Relaxed surfaces of Mg4STe3 (I-42m)

Miller indices refer to the conventional cell with roughly a = 6.2 Å, c = 12.3 Å. A slab's termination, or an adsorbate's site, needn't be the most stable one. Unless it was free, the lattice is the bulk crystal's, which may come from another functional.

A (102) slab (20 Mg, 5 S and 15 Te atoms), relaxed in r2SCAN+rVV10:
40
Lattice="6.1682 0 0 0 17.3685 0 0 0 23.3457" pbc="T T F"
Te 3.105 2.05 6.88
Te 3.135 15.219 6.94
Te 3.24 6.62 6.97
S 3.069 10.847 7.409
Mg 1.877 4.368 7.521
Mg 1.878 8.83 7.676
Mg 1.617 17.315 7.729
Mg 2.004 12.917 7.763
Mg 4.608 1.969 9.215
Mg 4.54 15.377 9.319
Te 6.06 4.328 9.387
Mg 4.408 10.85 9.403
S 6.051 17.338 9.425
Mg 4.331 6.5 9.527
Te 6.043 13.066 9.463
Te 6.079 8.651 9.555
Te 3.023 2.13 11.512
Mg 1.249 17.363 11.491
Mg 1.576 4.488 11.58
S 3.019 6.494 11.673
Te 2.985 15.178 11.673
Mg 1.576 8.5 11.766
Te 3.023 10.857 11.833
Mg 1.249 12.993 11.854
Te 6.079 4.337 13.79
Mg 4.331 6.487 13.819
Mg 4.408 2.138 13.943
S 6.051 13.018 13.92
Te 6.043 17.29 13.882
Te 6.06 8.659 13.959
Mg 4.54 14.979 14.027
Mg 4.608 11.019 14.131
Mg 2.004 0.07 15.582
Mg 1.617 13.04 15.617
Mg 1.878 4.158 15.67
Mg 1.877 8.62 15.825
S 3.069 2.14 15.937
Te 3.24 6.368 16.375
Te 3.135 15.137 16.406
Te 3.105 10.938 16.465

A (110) slab (12 Mg, 3 S and 9 Te atoms), relaxed in r2SCAN+rVV10 with the first 8 atoms held:
24
Lattice="7.5095 0 0 -2.4431 7.101 0 0 0 25.4132" pbc="T T F"
Mg 3.689 2.726 11.522
Te 3.755 0 11.711
Te -1.222 3.551 11.711
Mg -1.287 6.276 11.9
S 0 0 13.892
Mg 0 2.446 13.892
Te 2.533 3.551 13.892
Mg 2.754 6.305 13.892
Te -1.113 3.436 6.985
Te 1.455 7.036 6.985
Mg -0.936 6.026 7.645
Mg 4.018 2.491 7.876
Mg 0.158 2.807 9.361
Mg 2.463 6.038 9.361
S 2.533 3.551 9.49
Te 7.457 0.037 9.57
Mg -1.355 6.325 16.007
Te 3.746 0.001 16.123
Te 6.284 3.558 16.123
Mg 3.672 2.738 16.34
Mg 0.46 2.519 17.994
Mg 2.834 5.846 17.994
S 2.574 3.522 18.336
Te -2.278 6.983 18.558

A (101) slab (24 Mg, 6 S and 18 Te atoms), relaxed in r2SCAN+rVV10 with the first 22 atoms held:
48
Lattice="7.5095 0 0 -2.4431 11.248 0 0 0 30.8411" pbc="T T F"
Mg 0 5.221 11.811
Mg 2.533 10.845 11.811
Te 4.976 4.524 12.667
Te 0 10.148 12.667
Mg 1.287 1.258 13.524
Mg 3.82 6.882 13.524
Te 6.198 0.591 14.044
Te 1.222 6.215 14.044
Mg 4.756 2.785 14.803
Mg -0.22 8.409 14.803
S 2.443 2.282 15.421
S 4.976 7.906 15.421
Mg 1.287 4.347 16.038
Mg 3.82 9.971 16.038
Te 6.198 3.973 16.797
Te 1.222 9.597 16.797
Mg 2.443 0.738 17.318
Mg 4.976 6.362 17.318
Te 7.419 0.041 18.174
Te 2.443 5.665 18.174
Mg 6.263 2.399 19.031
Mg 1.287 8.023 19.031
Te 2.893 8.644 7.025
Te 3.538 4.766 8.109
Te -1.057 10.436 8.21
Mg 1.684 10.641 8.356
Mg 4.819 7.144 8.579
Mg 1.729 6.794 8.666
Mg 0.012 1.075 9.575
S -0.415 6.703 9.812
S 5.102 1.082 9.861
Mg 3.928 3.296 10.343
Mg -1.135 8.931 10.539
Te 3.658 8.348 11.122
Te 1.297 2.823 11.224
Te 3.704 1.456 19.687
Te -1.351 7.337 19.734
Mg 2.622 3.977 20.305
Mg 4.553 9.573 20.491
S 0.225 3.36 20.73
S 2.314 8.75 21.088
Mg 1.351 1.269 21.167
Mg -1.009 5.258 21.81
Mg 0.032 8.76 22.164
Te 3.978 4.525 22.604
Mg 2.567 6.793 22.584
Te -1.874 10.598 22.802
Te 0.198 6.649 23.857

A (103) slab (32 Mg, 8 S and 24 Te atoms), relaxed in r2SCAN+rVV10 with the first 24 atoms held:
64
Lattice="11.5103 0 0 3.3054 11.8853 0 0 0 27.921" pbc="T T F"
Te 8.943 0.714 11.671
Te 10.596 6.657 11.671
Mg 11.536 1.454 12.113
Mg 13.189 7.397 12.113
S 3.188 5.516 12.522
S 4.841 11.458 12.522
Mg 3.799 0.405 12.93
Mg 5.451 6.348 12.93
Te 7.29 4.375 13.372
Te 8.943 10.317 13.372
Mg 9.74 5.433 13.96
Mg 11.393 11.376 13.96
Te 11.393 3.234 14.222
Te 13.045 9.176 14.222
Mg 2.433 4.264 14.483
Mg 4.086 10.207 14.483
Te 3.985 2.093 15.072
Te 5.638 8.036 15.072
Mg 6.578 2.833 15.513
Mg 8.231 8.776 15.513
S 8.087 0.952 15.922
S 9.74 6.895 15.922
Mg 10.351 1.784 16.331
Mg 12.004 7.727 16.331
Te 10.847 5.812 6.949
Te 9.565 0.646 6.996
Mg 9.553 3.316 7.372
Te 3.925 5.017 7.894
Te 5.653 10.906 7.939
Mg 13.269 6.665 8.013
Mg 0.525 0.965 8.07
Mg 6.261 5.873 8.925
S 9.753 10.133 9.022
Mg 8.014 11.711 8.962
S 7.996 4.171 9.101
Mg 11.946 11.07 9.302
Mg 10.215 5.16 9.53
Te 13.713 8.852 9.74
Te 12.104 3.028 9.904
Mg 3.14 4.113 10.408
Mg 4.741 9.974 10.4
Te 4.763 1.891 10.767
Te 6.496 7.835 10.797
Mg 9.133 8.912 10.976
Mg 7.361 2.845 11.064
Te 2.384 5.765 16.796
Te 3.926 11.634 16.837
Mg 3.156 0.647 17.373
Mg 4.881 6.751 17.431
Te 6.583 4.558 17.709
Te 8.226 10.428 17.807
Mg 9.316 5.809 18.031
Mg 10.847 11.62 18.126
Mg 1.693 3.784 18.504
Te 10.55 3.375 18.58
Mg 3.183 9.615 18.558
Te 12.049 9.195 18.699
S 3.055 2.075 19.322
Mg 5.317 2.623 19.313
S 4.831 8.124 19.379
Mg 7.168 8.483 19.528
Mg 8.256 3.854 20.124
Te 7.291 1.308 20.524
Te 8.811 6.585 20.61

A (001) slab (12 Mg, 3 S and 9 Te atoms), relaxed in r2SCAN+rVV10 with the first 14 atoms held:
24
Lattice="6.1682 0 0 0 6.1682 0 0 0 32.6593" pbc="T T F"
Te 3.084 0 11.637
Te 0 3.084 11.637
Mg 4.492 1.676 13.273
Mg 1.676 4.492 13.273
Te 0 0 14.693
S 3.084 3.084 14.693
Mg 1.676 1.676 16.114
Mg 4.492 4.492 16.114
Te 3.084 0 17.75
Te 0 3.084 17.75
Mg 4.76 1.408 19.386
Mg 1.408 4.76 19.386
S 0 0 20.807
Te 3.084 3.084 20.807
Te 3.345 2.824 8.3
Mg 1.515 4.653 8.269
S 6.09 0.078 8.604
Mg 1.438 1.454 9.936
Mg 4.714 4.731 9.936
Mg 1.398 1.263 22.324
Mg 4.905 4.77 22.324
Mg 2.229 3.939 23.772
Te 3.31 0.154 23.987
Te 6.015 2.858 23.987

A (001) slab (12 Mg, 3 S and 9 Te atoms), relaxed in r2SCAN+rVV10:
24
Lattice="6.1682 0 0 0 6.1682 0 0 0 32.6593" pbc="T T F"
Te 0 3.084 6.621
Mg 5.089 1.721 8.574
Mg 1.079 4.448 8.574
S 0 0 10.011
Te 3.084 3.084 9.986
Mg 1.435 1.388 11.485
Mg 4.733 4.78 11.485
Te 0 3.084 13.148
Te 3.084 0 13.195
Mg 4.501 1.687 14.858
Mg 1.667 4.481 14.858
Te 0 0 16.33
S 3.084 3.084 16.33
Mg 1.667 1.687 17.802
Mg 4.501 4.481 17.802
Te 3.084 0 19.464
Te 0 3.084 19.511
Mg 4.733 1.388 21.174
Mg 1.435 4.78 21.174
S 0 0 22.648
Te 3.084 3.084 22.673
Mg 1.079 1.721 24.085
Mg 5.089 4.448 24.085
Te 0 3.084 26.038

A (110) slab (20 Mg, 5 S and 15 Te atoms), relaxed in r2SCAN+rVV10 with the first 16 atoms held:
40
Lattice="7.5095 0 0 -2.4431 7.101 0 0 0 34.1363" pbc="T T F"
S 0 0 13.892
Mg 0 2.446 13.892
Te 2.533 3.551 13.892
Mg 2.754 6.305 13.892
Mg -1.287 6.276 15.883
Te 3.755 0 16.072
Te -1.222 3.551 16.072
Mg 3.689 2.726 16.262
Te 0 0 18.253
Mg 0.22 2.754 18.253
S 2.533 3.551 18.253
Mg 2.534 5.997 18.253
Mg 3.689 2.726 20.245
Te 3.755 0 20.434
Te -1.222 3.551 20.434
Mg -1.287 6.276 20.623
Te -1.07 3.408 6.907
Te 1.496 7.004 6.907
Mg -0.885 5.989 7.608
Mg 4.087 2.442 7.847
Mg 0.219 2.759 9.26
Mg 2.529 5.997 9.26
S 2.581 3.516 9.437
Te -2.442 7.1 9.538
Mg 3.689 2.726 11.508
Te -1.167 3.51 11.597
Te 1.368 7.062 11.597
Mg -1.254 6.253 11.9
Mg -0.005 2.456 22.66
Te 2.563 3.529 22.668
Mg 2.742 6.307 22.66
S -2.426 7.089 22.686
Mg -1.345 6.318 24.795
Te -1.212 3.552 24.903
Te 1.313 7.091 24.903
Mg 3.689 2.726 25.122
Mg 0.475 2.51 26.773
Mg 2.848 5.835 26.773
S 2.59 3.51 27.116
Te -2.269 6.977 27.345

A (102) slab (32 Mg, 8 S and 24 Te atoms), relaxed in r2SCAN+rVV10 with the first 18 atoms held:
64
Lattice="6.1682 0 0 0 17.3685 0 0 0 29.8586" pbc="T T F"
Mg 1.408 12.988 11.844
Mg 4.492 6.493 13.673
Te 0 4.303 13.844
Te 0 8.645 13.844
Mg 4.76 10.987 13.826
S 0 12.987 13.844
Te 0 17.33 13.844
Mg 4.76 14.987 13.861
Mg 4.492 2.113 14.015
Mg 1.408 12.987 15.844
Mg 1.676 0.113 15.997
S 3.084 2.113 16.015
Mg 1.676 4.113 16.032
Te 3.084 6.455 16.015
Te 3.084 10.797 16.015
Te 3.084 15.139 16.015
Mg 1.408 8.607 16.186
Mg 4.492 2.112 18.015
Te 3.24 2.026 6.915
Te 3.346 6.573 6.899
Te 3.246 15.205 6.877
S 3.192 10.832 7.272
Mg 1.98 4.338 7.519
Mg 2.017 8.809 7.597
Mg 2.128 12.893 7.699
Mg 1.734 17.292 7.715
Mg 4.569 10.838 9.238
Mg 4.672 15.354 9.244
Mg 4.727 1.95 9.254
Te 0.012 4.306 9.405
Mg 4.447 6.474 9.446
Te 0.024 13.056 9.429
S 0.007 17.319 9.419
Te 0.04 8.621 9.47
Mg 1.395 0.002 11.471
Te 3.147 2.137 11.566
Mg 1.666 4.466 11.622
S 3.131 6.46 11.585
Te 3.124 10.837 11.624
Te 3.116 15.178 11.592
Mg 1.717 8.468 11.687
Te 0.04 4.263 18.234
Mg 4.801 6.632 18.171
Mg 4.751 10.634 18.236
S 0.047 8.641 18.274
Te 0.063 12.963 18.293
Te 0.032 17.291 18.267
Mg 4.479 15.098 18.388
Te 3.108 2.044 20.43
Te 3.124 6.479 20.388
Mg 1.363 8.627 20.413
S 3.091 15.15 20.44
Te 3.096 10.794 20.454
Mg 1.485 4.262 20.62
Mg 1.643 13.15 20.605
Mg 1.588 17.115 20.614
Mg 4.818 15.177 22.144
Mg 5.212 2.207 22.16
Mg 5.101 6.291 22.262
Mg 5.064 10.762 22.34
S 0.108 4.268 22.586
Te 0.156 13.074 22.943
Te 0.262 8.527 22.96
Te 0.162 17.264 22.982
